Relaxed structures from a DFT study of these cases:
- an O vacancy near the interface of amorphous HfO2 on amorphous InGaZnO4
- an O vacancy with Mg in place of Hf beside it near the interface of amorphous HfO2 on amorphous InGaZnO4

They can include metastable forms and reference structures, such as a clean host or a free molecule. Learned potentials proposed many of the starting structures, and made any amorphous part.

A periodic cell (Ga20Hf39In20MgO159Zn20, charge -1, net moment 1 μB), relaxed in r2SCAN:
259
Lattice="11 0 0 0 11 0 0 0 26.3517" pbc="T T T"
O 7.885 1.038 0.018
O 6.085 8.39 0.066
In 1.725 9.332 0.242
O 5.179 0.09 0.449
O 4.392 5.719 0.439
Ga 0.873 4.375 0.714
O 3.45 8.286 0.671
In 9.498 2.208 0.892
O 10.364 5.622 0.891
Zn 5.243 2.035 0.996
O 0.216 7.992 1.117
O 7.616 9.802 1.519
Zn 7.005 7.556 1.604
O 7.195 5.471 1.707
In 4.831 9.608 1.834
O 0.742 10.331 1.839
In 1.873 1.08 1.931
O 1.852 5.43 1.948
In 9.695 9.615 1.871
O 0.782 2.901 1.995
Zn 7.278 0.622 2.067
O 3.671 2.178 2.181
In 3.654 6.631 2.224
O 6.674 2.464 2.293
Ga 9.002 5.561 2.271
O 8.814 7.517 2.302
Ga 0.665 6.811 2.479
O 9.268 0.869 2.626
O 9.235 3.697 2.653
O 5.38 7.798 2.766
O 3.191 10.486 2.832
Zn 2.936 3.801 2.865
Zn 6.205 4.228 2.913
O 1.986 7.88 3.135
O 4.503 4.912 3.415
O 5.843 10.913 3.385
O 10.471 5.98 3.648
Ga 1.594 9.665 3.592
Zn 4.216 0.971 3.727
In 0.102 3.883 3.812
Zn 8.158 2.494 3.866
O 10.37 9.348 3.937
O 1.212 0.69 4.092
O 7.702 6.06 4.506
In 9.161 7.665 4.548
In 10.193 0.43 4.625
O 2.001 4.072 4.553
In 5.821 7.279 4.747
Ga 6.84 10.462 4.842
O 3.699 6.889 4.911
O 6.743 3.355 4.975
O 7.328 8.74 4.965
O 8.168 0.769 5.226
O 10.167 2.687 5.212
O 3.721 1.797 5.379
O 2.091 9.531 5.434
In 3.691 4.858 5.491
Ga 7.276 4.877 5.857
In 2.009 0.715 6.114
Zn 5.405 2.248 6.064
Ga 3.012 8.084 6.087
O 5.965 0.181 6.304
O 5.661 5.689 6.28
O 9.907 7.614 6.524
O 10.972 10.812 6.533
O 4.762 8.579 6.661
Zn 0.405 8.887 6.801
Ga 10.592 3.143 6.959
Ga 7.719 1.061 7.104
O 0.048 4.87 7.361
O 8.337 4.935 7.361
O 1.816 7.522 7.352
O 3.285 4.529 7.496
Ga 4.871 10.236 7.463
O 0.966 2.018 7.626
Ga 9.712 6.178 7.623
O 6.431 2.324 7.701
Zn 5.604 7.076 7.666
O 9.175 2.255 7.825
O 3.149 10.852 7.752
Zn 1.734 5.675 7.953
O 8.485 10.691 8.066
In 10.404 0.496 8.499
O 7.229 7.339 8.634
In 7.742 3.574 8.926
O 0.628 9.659 8.931
O 5.78 10.502 9.004
Ga 4.213 4.66 9.138
O 4.459 6.613 9.131
Zn 1.931 2.471 9.215
In 7.554 9.26 9.211
Ga 2.399 10.218 9.336
O 10.181 6.667 9.383
Zn 5.448 1.472 9.463
O 3.848 2.838 9.646
O 6.048 4.612 9.8
O 2.377 5.508 9.918
Ga 10.865 8.327 10.02
O 3.574 9.07 10.139
O 2.075 0.731 10.33
O 7.117 2.075 10.303
Ga 3.139 7.235 10.433
In 6.262 6.641 10.506
O 10.088 0.958 10.554
O 9.292 9.168 10.575
O 0.858 3.163 10.716
O 8.905 4.022 10.718
Ga 9.551 5.739 10.933
O 1.319 7.777 11.016
O 6.462 8.793 11.039
Ga 4.926 9.868 11.25
O 4.968 0.707 11.27
In 8.172 0.659 11.339
Ga 1.496 4.744 11.376
Zn 0.663 0.23 11.598
In 3.425 2.028 11.642
O 8.077 6.558 11.57
O 4.448 6.677 11.745
Zn 7.028 3.447 11.8
In 10.197 2.812 12.047
O 10.96 5.534 12.087
O 2.989 4.048 12.274
In 8.337 8.503 12.414
Ga 4.253 5.231 12.841
O 1.378 9.911 12.761
O 8.166 2.188 12.894
Ga 1.101 8.105 12.929
O 7.591 10.532 12.928
O 5.805 4.203 13.015
O 4.384 9.453 12.957
O 10.771 1.04 13.198
O 2.736 1.244 13.382
O 10.255 8.361 13.397
O 2.07 6.591 13.494
O 0.433 3.527 13.677
Zn 5.632 8.524 13.931
Zn 2.982 10.307 13.935
Zn 10.454 10.21 13.997
O 7.329 7.827 14.055
Mg 0.563 5.417 14.17
Hf 1.227 1.899 14.495
Hf 7.351 0.834 14.551
O 4.36 5.497 14.702
O 1.858 8.605 14.942
O 5.612 2.172 15.06
Hf 5.837 4.172 15.172
Zn 8.45 6.83 15.18
O 7.646 4.911 15.255
O 8.847 10.72 15.289
Hf 3.053 7.002 15.366
O 0.503 0.083 15.579
O 10.125 5.821 15.587
O 4.748 8.124 15.615
O 8.382 2.224 15.715
O 6.001 10.723 15.719
O 2.728 2.494 15.856
O 1.743 5.47 15.947
O 3.169 10.704 15.943
O 0.015 2.547 16.113
Hf 9.258 4.042 16.235
Hf 4.438 1.164 16.441
Hf 9.826 0.945 16.558
Hf 1.405 9.589 16.67
O 7.638 7.668 16.857
Hf 6.017 9.03 16.988
O 10.761 8.127 17.114
O 5.593 4.331 17.238
O 2.437 7.694 17.282
Hf 0.639 6.313 17.416
Hf 1.735 3.261 17.477
O 10.897 4.327 17.613
O 8.364 4.593 17.896
O 10.18 10.488 17.941
O 5.818 1.434 17.971
O 5.237 7.442 18.12
O 3.45 2.238 18.24
Hf 6.718 6.006 18.225
Hf 9.041 8.607 18.219
O 9.322 1.977 18.304
O 7.489 9.94 18.278
O 2.17 10.215 18.376
O 4.893 9.978 18.481
O 2.113 5.061 18.607
O 0.984 1.952 18.791
Hf 5.21 3.17 19.084
Hf 3.532 8.455 19.059
Hf 9.871 3.792 19.328
O 10.602 6.046 19.327
O 8.097 7.093 19.274
Hf 6.255 0.201 19.647
Hf 9.824 0.512 19.684
Hf 2.562 0.785 19.691
O 5.825 5.187 19.754
O 1.665 7.732 19.756
O 9.992 8.742 20.02
O 6.819 2.445 20.122
O 4.549 1.218 20.342
Hf 1.412 5.74 20.39
O 8.628 4.747 20.529
O 8.156 0 20.637
O 2.996 9.877 20.64
O 0.553 0.117 20.662
O 4.257 7.542 20.709
O 9.692 2.222 20.825
O 4.168 3.765 20.777
O 0.426 4.028 20.768
Hf 9.283 6.674 20.948
Hf 0.8 9.061 21.092
O 2.28 1.957 21.397
O 5.995 9.929 21.42
Hf 4.669 5.653 21.617
Hf 7.505 3.51 21.703
O 0.186 6.988 21.797
Hf 0.415 2.265 21.917
O 7.901 7.819 21.851
O 2.556 5.875 22.021
Hf 4.13 2.293 22.312
O 6.531 5.183 22.295
Hf 4.196 9.193 22.276
Hf 7.906 9.769 22.333
O 10.083 9.552 22.546
O 2.104 8.647 22.636
O 4.035 0.195 22.835
O 6.161 2.373 22.837
O 8.981 5.675 22.868
O 5.115 7.375 23.118
O 4.175 4.252 23.214
O 8.669 2.949 23.267
O 0.612 0.822 23.464
O 0.407 3.415 23.544
Hf 1.538 6.925 23.48
Hf 7.249 6.731 23.562
O 8.514 0.147 23.921
O 7.288 8.785 24.072
O 3.252 2.098 24.282
Hf 9.676 4.438 24.37
Hf 10.374 10.432 24.367
O 3.967 9.253 24.516
O 6.114 0.306 24.553
Hf 7.286 2.005 24.583
O 0.097 6.018 24.64
O 2.972 6.304 24.706
Hf 4.115 0.232 24.869
O 5.902 5.815 24.887
O 0.6 8.633 24.885
Hf 1.201 2.055 25.032
Hf 4.016 4.344 25.187
O 8.483 6.34 25.264
Hf 4.59 7.404 25.339
O 5.575 3.039 25.698
O 8.244 3.598 25.652
Hf 7.258 10.026 25.771
O 10.768 0.815 25.91
O 10.747 3.355 25.934
Hf 10.146 7.293 25.884
O 9.285 9.27 25.885
O 2.267 3.69 26.011
O 2.37 0.398 26.108
Zn 6.888 4.87 26.265

A periodic cell (Ga20Hf39In20MgO159Zn20, charge -1, net moment 1 μB), relaxed in r2SCAN:
259
Lattice="11 0 0 0 11 0 0 0 26.3517" pbc="T T T"
O 7.891 1.058 0.015
O 6.079 8.41 0.072
In 1.726 9.351 0.232
O 5.181 0.101 0.445
O 4.38 5.735 0.429
Ga 0.88 4.368 0.723
O 3.444 8.296 0.661
In 9.518 2.209 0.895
O 10.383 5.634 0.887
Zn 5.242 2.048 0.993
O 0.216 8.003 1.109
O 7.623 9.817 1.516
Zn 6.983 7.538 1.604
O 7.186 5.465 1.694
In 4.836 9.605 1.827
O 0.745 10.334 1.834
In 1.881 1.08 1.94
In 9.695 9.614 1.866
O 0.753 2.876 1.984
O 1.848 5.402 1.982
Zn 7.278 0.633 2.072
O 3.671 2.182 2.195
Ga 8.998 5.555 2.24
In 3.647 6.621 2.22
O 6.663 2.468 2.3
O 8.8 7.508 2.287
Ga 0.655 6.806 2.466
O 9.268 0.878 2.63
O 9.233 3.7 2.639
O 5.36 7.792 2.779
O 3.197 10.477 2.833
Zn 2.978 3.802 2.923
Zn 6.204 4.234 2.924
O 1.989 7.864 3.12
O 5.847 10.905 3.384
O 4.516 4.932 3.455
O 10.459 5.975 3.639
Ga 1.605 9.646 3.588
Zn 4.224 0.963 3.729
In 0.108 3.885 3.802
Zn 8.173 2.488 3.862
O 10.351 9.33 3.923
O 1.222 0.654 4.094
O 7.652 6.038 4.497
In 9.128 7.645 4.528
In 10.195 0.411 4.615
O 2.001 4.029 4.588
In 5.772 7.23 4.765
Ga 6.836 10.423 4.836
O 6.76 3.315 4.988
O 3.654 6.84 4.967
O 7.292 8.696 4.965
O 8.169 0.721 5.218
O 10.178 2.673 5.191
O 3.727 1.764 5.397
O 2.079 9.478 5.44
In 3.637 4.828 5.603
Ga 7.262 4.856 5.854
In 2.017 0.656 6.107
Zn 5.424 2.207 6.059
Ga 2.99 8.044 6.142
O 5.974 0.126 6.318
O 5.632 5.627 6.322
O 9.91 7.571 6.485
O 10.971 10.78 6.517
O 4.754 8.508 6.708
Zn 0.384 8.845 6.806
Ga 10.602 3.113 6.946
Ga 7.75 1.008 7.091
O 8.351 4.921 7.333
O 0.085 4.825 7.391
O 1.812 7.495 7.427
Ga 4.891 10.179 7.474
O 0.976 1.975 7.618
O 3.232 4.532 7.642
Ga 9.757 6.139 7.594
O 6.45 2.264 7.698
Zn 5.554 6.996 7.73
O 3.163 10.786 7.737
O 9.186 2.193 7.768
O 8.488 10.639 8.082
Zn 1.709 5.685 8.165
In 10.415 0.455 8.48
O 7.207 7.292 8.653
In 7.718 3.541 8.877
O 0.624 9.61 8.88
O 5.769 10.432 9.043
Zn 2.074 2.413 9.093
In 7.583 9.204 9.243
Ga 4.189 4.592 9.303
O 4.497 6.519 9.269
O 10.329 6.695 9.324
Ga 2.405 10.088 9.289
Zn 5.514 1.407 9.459
O 3.943 2.705 9.573
O 6.066 4.503 9.983
Ga 10.924 8.351 10.066
O 3.609 8.985 10.122
O 2.405 5.479 10.176
O 2.079 0.563 10.308
O 7.214 2.002 10.287
O 9.191 3.999 10.266
O 10.13 0.999 10.515
In 6.321 6.609 10.548
Ga 3.165 7.194 10.606
O 9.311 9.104 10.562
Ga 9.645 5.701 10.779
O 1.369 2.987 10.856
O 1.356 7.874 11.138
O 6.528 8.796 11.092
Ga 4.968 9.849 11.174
O 5.019 0.691 11.304
In 8.243 0.617 11.414
O 8.176 6.468 11.471
In 3.357 1.891 11.577
In 10.408 2.908 11.585
Zn 0.737 0.286 11.687
Zn 6.697 3.236 11.764
Ga 1.76 4.601 11.803
O 4.572 6.757 11.904
O 10.886 5.08 11.981
O 3.503 3.939 12.145
In 8.576 8.332 12.451
O 0.229 9.784 12.686
Ga 4.501 5.229 12.9
O 4.391 9.447 12.893
O 7.63 1.968 12.968
Ga 0.942 8.102 13.049
O 8.158 10.399 13.037
O 10.668 1.505 13.136
O 6.1 4.363 13.144
O 2.467 0.924 13.219
O 2.051 6.512 13.415
O 10.254 7.382 13.487
O 1.212 3.805 13.591
Zn 5.607 8.306 13.731
Zn 10.064 10.635 13.915
O 7.338 7.743 13.976
Mg 0.326 5.585 14.05
Zn 3.192 10.268 14.078
Hf 1.287 2.066 14.426
Hf 7.301 0.898 14.641
O 1.889 8.697 14.711
O 4.379 5.456 14.761
O 5.587 2.205 15.147
Zn 8.561 6.87 15.132
Hf 5.906 4.192 15.246
Hf 3.026 6.966 15.267
O 7.683 4.998 15.415
O 0.487 0.164 15.528
O 4.734 8.106 15.493
O 8.796 10.763 15.457
O 8.356 2.271 15.742
O 10.166 5.798 15.748
O 5.915 10.736 15.702
O 2.768 2.445 15.841
O 10.991 2.691 15.95
O 1.782 5.496 15.993
O 3.17 10.685 15.984
Hf 9.243 4.063 16.355
Hf 4.446 1.158 16.517
Hf 9.887 1.024 16.561
Hf 1.39 9.641 16.593
O 7.642 7.711 16.814
Hf 5.987 9.021 16.901
O 10.753 8.175 17.063
O 2.414 7.784 17.151
O 5.621 4.369 17.293
Hf 1.785 3.326 17.442
Hf 0.622 6.345 17.396
O 10.937 4.315 17.674
O 10.156 10.544 17.934
O 5.87 1.482 17.981
O 8.368 4.623 18.018
O 5.217 7.482 18.073
O 3.488 2.29 18.235
Hf 6.733 6.052 18.221
Hf 9.022 8.665 18.175
O 9.369 2.054 18.291
O 7.427 9.941 18.255
O 2.087 10.24 18.336
O 4.836 10.048 18.385
O 2.159 5.093 18.608
O 1.026 1.953 18.682
Hf 3.514 8.497 19
Hf 5.242 3.216 19.101
O 10.616 6.066 19.337
O 8.118 7.141 19.252
Hf 9.898 3.841 19.383
Hf 6.252 0.209 19.613
Hf 9.829 0.552 19.675
Hf 2.565 0.813 19.655
O 1.664 7.757 19.691
O 5.848 5.256 19.771
O 10 8.786 19.984
O 6.843 2.494 20.133
O 4.561 1.245 20.321
Hf 1.434 5.771 20.371
O 8.153 0.024 20.602
O 0.559 0.16 20.643
O 8.668 4.798 20.6
O 2.994 9.908 20.584
O 4.249 7.591 20.664
O 9.724 2.248 20.826
O 4.194 3.803 20.781
O 0.479 4.046 20.777
Hf 9.293 6.738 20.945
Hf 0.808 9.093 21.04
O 2.294 1.979 21.36
O 5.992 9.955 21.393
Hf 4.676 5.712 21.613
Hf 7.488 3.563 21.711
O 0.2 7.041 21.774
O 7.888 7.861 21.839
Hf 0.439 2.279 21.921
O 2.567 5.93 22.008
Hf 4.191 9.219 22.244
Hf 4.138 2.32 22.3
O 6.53 5.229 22.314
Hf 7.898 9.808 22.319
O 10.071 9.59 22.52
O 2.104 8.695 22.598
O 4.038 0.217 22.817
O 6.161 2.403 22.845
O 8.995 5.754 22.897
O 5.104 7.409 23.09
O 8.675 2.992 23.25
O 4.168 4.282 23.206
O 0.632 0.834 23.457
O 0.414 3.429 23.545
Hf 1.538 6.977 23.467
Hf 7.26 6.77 23.571
O 8.518 0.192 23.903
O 7.285 8.824 24.065
O 3.255 2.119 24.267
Hf 10.374 10.452 24.348
Hf 9.685 4.462 24.364
O 3.962 9.275 24.501
O 6.117 0.331 24.552
Hf 7.304 2.023 24.573
O 0.105 6.047 24.625
O 2.966 6.336 24.694
Hf 4.119 0.251 24.856
O 5.9 5.857 24.883
O 0.606 8.659 24.866
Hf 1.207 2.07 25.033
Hf 4.01 4.364 25.177
O 8.478 6.373 25.288
Hf 4.58 7.43 25.331
O 8.246 3.622 25.633
O 5.573 3.071 25.703
Hf 7.256 10.048 25.776
O 10.77 0.826 25.896
O 10.748 3.37 25.928
Hf 10.15 7.313 25.872
O 9.288 9.292 25.868
O 2.271 3.699 26.011
O 2.377 0.418 26.104
Zn 6.868 4.868 26.251

A periodic cell (Ga20Hf39In20MgO159Zn20, charge -2), relaxed in r2SCAN:
259
Lattice="11 0 0 0 11 0 0 0 26.3517" pbc="T T T"
O 7.888 1.055 0.025
O 6.078 8.401 0.083
In 1.735 9.337 0.228
O 5.194 0.092 0.453
O 4.385 5.73 0.454
Ga 0.878 4.37 0.721
O 3.446 8.284 0.681
In 9.514 2.2 0.891
O 10.386 5.634 0.906
Zn 5.255 2.038 0.998
O 0.206 8.002 1.111
O 7.62 9.803 1.523
Zn 6.991 7.521 1.599
O 7.186 5.441 1.715
In 4.849 9.588 1.824
O 0.749 10.324 1.83
In 1.882 1.069 1.922
In 9.695 9.606 1.859
O 0.775 2.88 1.992
O 1.853 5.402 1.973
Zn 7.287 0.621 2.069
O 3.674 2.163 2.183
O 6.675 2.45 2.31
Ga 8.997 5.542 2.255
In 3.654 6.613 2.259
O 8.8 7.49 2.298
Ga 0.645 6.79 2.452
O 9.284 0.854 2.617
O 9.236 3.683 2.647
O 5.384 7.78 2.783
O 3.202 10.467 2.814
Zn 2.95 3.78 2.885
Zn 6.214 4.21 2.956
O 1.97 7.854 3.11
O 4.503 4.871 3.444
O 5.847 10.895 3.374
O 10.463 5.958 3.642
Ga 1.605 9.641 3.562
Zn 4.226 0.95 3.72
In 0.106 3.872 3.807
Zn 8.172 2.479 3.883
O 10.352 9.319 3.912
O 1.226 0.657 4.081
O 7.68 6.033 4.533
In 9.149 7.633 4.538
In 10.201 0.399 4.604
O 1.998 4.035 4.563
In 5.814 7.257 4.78
Ga 6.845 10.436 4.828
O 3.689 6.846 4.859
O 7.329 8.716 4.942
O 6.74 3.337 4.969
O 8.169 0.743 5.198
O 10.171 2.651 5.182
O 3.73 1.764 5.377
O 2.104 9.475 5.387
In 3.65 4.845 5.545
Ga 7.255 4.845 5.887
In 2.033 0.626 6.096
Zn 5.405 2.196 6.09
Ga 3.008 8.028 6.055
O 5.944 0.136 6.274
O 5.634 5.653 6.291
O 9.908 7.524 6.494
O 10.983 10.73 6.474
O 4.778 8.48 6.63
Zn 0.405 8.784 6.796
Ga 10.628 3.057 6.944
Ga 7.748 1.016 7.092
O 1.825 7.399 7.281
O 0.066 4.783 7.351
O 8.329 4.89 7.372
Ga 4.881 10.15 7.43
O 3.28 4.503 7.542
O 1.014 1.936 7.553
Ga 9.742 6.096 7.614
O 6.498 2.301 7.657
Zn 5.527 6.983 7.739
O 3.134 10.668 7.684
O 9.214 2.167 7.785
O 8.473 10.57 7.951
Zn 1.722 5.609 8.083
In 10.404 0.338 8.431
O 7.161 7.321 8.658
O 0.62 9.473 8.792
In 7.798 3.501 8.954
O 5.783 10.438 8.957
Zn 2.025 2.277 9.134
O 4.453 6.462 9.226
In 7.55 9.244 9.244
Ga 4.159 4.551 9.277
Ga 2.38 10.004 9.29
O 10.226 6.587 9.353
Zn 5.51 1.361 9.482
O 3.951 2.679 9.491
O 6.063 4.515 9.959
O 2.301 5.421 10.024
Ga 10.851 8.259 10.01
O 3.622 8.918 10.079
O 2.133 0.521 10.21
O 7.182 1.958 10.268
O 10.174 0.824 10.387
Ga 3.105 7.121 10.539
O 9.295 9.104 10.509
In 6.298 6.612 10.557
O 8.864 3.98 10.71
O 1.346 2.772 10.9
Ga 9.593 5.641 10.929
O 1.326 7.899 11.051
O 6.462 8.792 11.07
Ga 4.883 9.807 11.243
O 4.947 0.634 11.259
In 8.473 0.889 11.47
In 3.395 1.961 11.544
O 8.16 6.582 11.537
Zn 0.69 0.728 11.592
Ga 1.55 4.435 11.642
Zn 6.835 3.478 11.665
O 4.5 6.758 11.831
O 3.422 4.06 11.97
O 0.029 5.479 12.039
In 8.374 8.537 12.396
O 1.167 10.159 12.792
Ga 4.39 5.266 12.877
Ga 1.068 8.292 12.943
O 7.84 10.579 12.92
O 7.713 2.182 12.982
O 4.291 9.435 12.951
O 6.018 4.413 13.133
O 10.629 1.426 13.236
In 9.524 3.451 13.234
O 2.81 1.261 13.392
O 2.049 6.758 13.502
O 10.237 8.417 13.458
O 1.258 3.815 13.562
Zn 5.576 8.471 13.861
Zn 2.924 10.357 13.942
Zn 10.432 10.39 13.934
O 7.297 7.848 14.004
Mg 0.568 5.556 14.16
Hf 1.329 2.079 14.405
Hf 7.314 0.86 14.575
O 4.297 5.503 14.74
O 1.859 8.742 14.931
O 5.595 2.239 15.114
Hf 5.823 4.239 15.221
Zn 8.461 6.96 15.175
Hf 3.027 7.083 15.343
O 8.861 10.805 15.328
O 0.526 0.197 15.579
O 7.528 5.146 15.58
O 4.755 8.153 15.599
O 8.37 2.316 15.701
O 10.133 5.966 15.683
O 5.964 10.763 15.726
O 2.753 2.535 15.892
O 0.024 2.713 15.985
O 1.73 5.574 15.962
O 3.175 10.752 15.996
Hf 9.249 4.164 16.246
Hf 9.87 1.06 16.514
Hf 4.42 1.224 16.465
Hf 1.385 9.7 16.666
O 7.638 7.789 16.851
Hf 5.992 9.083 16.979
O 10.758 8.219 17.136
O 5.519 4.353 17.301
O 2.423 7.78 17.273
Hf 0.62 6.402 17.415
Hf 1.733 3.333 17.467
O 10.891 4.385 17.623
O 10.177 10.573 17.912
O 5.81 1.48 17.998
O 8.363 4.614 17.99
O 5.229 7.484 18.111
Hf 6.727 6.036 18.174
Hf 9.027 8.691 18.205
O 9.336 2.041 18.286
O 3.438 2.294 18.276
O 7.467 10.015 18.3
O 2.145 10.264 18.407
O 4.877 10.023 18.502
O 2.119 5.109 18.612
O 0.973 1.999 18.754
Hf 3.521 8.503 19.043
Hf 5.206 3.225 19.087
O 8.111 7.137 19.245
Hf 9.861 3.84 19.326
O 10.606 6.094 19.344
Hf 6.25 0.248 19.649
Hf 9.812 0.563 19.657
Hf 2.554 0.838 19.687
O 5.855 5.249 19.753
O 1.661 7.774 19.761
O 9.989 8.812 20.017
O 6.818 2.486 20.134
O 4.539 1.256 20.369
Hf 1.41 5.775 20.383
O 8.155 0.047 20.65
O 8.657 4.795 20.586
O 0.534 0.181 20.665
O 4.256 7.594 20.709
O 2.979 9.92 20.654
O 9.683 2.266 20.813
O 4.176 3.819 20.787
O 0.437 4.062 20.783
Hf 9.277 6.731 20.935
Hf 0.803 9.111 21.081
O 2.274 2.003 21.404
O 5.992 9.968 21.441
Hf 4.68 5.705 21.604
Hf 7.497 3.551 21.695
O 0.179 7.035 21.8
Hf 0.402 2.297 21.906
O 7.882 7.856 21.852
O 2.561 5.92 22.017
Hf 4.128 2.33 22.307
O 6.529 5.222 22.308
Hf 4.188 9.226 22.27
Hf 7.898 9.806 22.326
O 2.097 8.685 22.643
O 10.078 9.58 22.555
O 4.026 0.226 22.846
O 6.161 2.408 22.854
O 8.98 5.739 22.904
O 5.108 7.408 23.127
O 8.679 2.979 23.249
O 4.171 4.285 23.217
O 0.612 0.845 23.467
Hf 1.534 6.956 23.465
O 0.404 3.435 23.551
Hf 7.248 6.763 23.576
O 8.517 0.191 23.923
O 7.295 8.818 24.084
O 3.258 2.131 24.293
Hf 9.677 4.46 24.36
Hf 10.375 10.455 24.361
O 3.96 9.278 24.534
O 6.118 0.329 24.557
Hf 7.307 2.017 24.564
O 0.099 6.04 24.642
O 2.96 6.327 24.714
Hf 4.12 0.258 24.87
O 5.895 5.839 24.898
O 0.596 8.659 24.884
Hf 1.201 2.078 25.027
Hf 4.011 4.359 25.184
O 8.469 6.372 25.302
Hf 4.575 7.418 25.343
O 8.243 3.615 25.634
O 5.575 3.068 25.719
Hf 7.251 10.044 25.779
O 10.776 0.834 25.918
O 10.741 3.373 25.938
Hf 10.143 7.311 25.876
O 9.286 9.297 25.889
O 2.267 3.702 26.016
O 2.375 0.411 26.111
Zn 6.858 4.85 26.267
